Relaxed crystal structures

K2NiC2 (P-3m1), relaxed in r2SCAN+rVV10:
{"group": "P-3m1", "cell": {"a": 5.084, "c": 4.88}, "sites": [["K", "2d", "1/3", "2/3", 0.287], ["Ni", "1a", 0, 0, 0], ["C", "2c", 0, 0, 0.3689]]}

K3Sn2O3Br (P-3m1), relaxed in r2SCAN+rVV10:
{"group": "P-3m1", "cell": {"a": 5.946, "c": 6.945}, "sites": [["K", "1a", 0, 0, 0], ["K", "2d", "1/3", "2/3", 0.6782], ["Sn", "2d", "1/3", "2/3", 0.1586], ["O", "3e", 0.5, 0, 0], ["Br", "1b", 0, 0, 0.5]]}

KTaN2 (R-3m), relaxed in r2SCAN+rVV10:
{"group": "R-3m", "cell": {"a": 3.146, "c": 18.958}, "sites": [["K", "3a", 0, 0, 0], ["Ta", "3b", 0, 0, 0.5], ["N", "6c", 0, 0, 0.2235]]}

K2ZrS3 (Cmc21), relaxed in r2SCAN+rVV10:
{"group": "Cmc2_1", "cell": {"a": 12.136, "b": 8.212, "c": 6.859}, "sites": [["K", "8b", 0.3386, 0.1602, 0.28], ["Zr", "4a", 0, 0.0907, 0.2441], ["S", "4a", 0, 0.3705, 0.1785], ["S", "8b", 0.1408, -0.0218, 0.0095]]}

K2SnS3 (Cmc21), relaxed in r2SCAN+rVV10:
{"group": "Cmc2_1", "cell": {"a": 12.315, "b": 8.121, "c": 6.904}, "sites": [["K", "8b", 0.3407, 0.1568, 0.28], ["Sn", "4a", 0, 0.0919, 0.2379], ["S", "4a", 0, 0.3724, 0.1517], ["S", "8b", 0.1373, -0.0304, 0.0018]]}
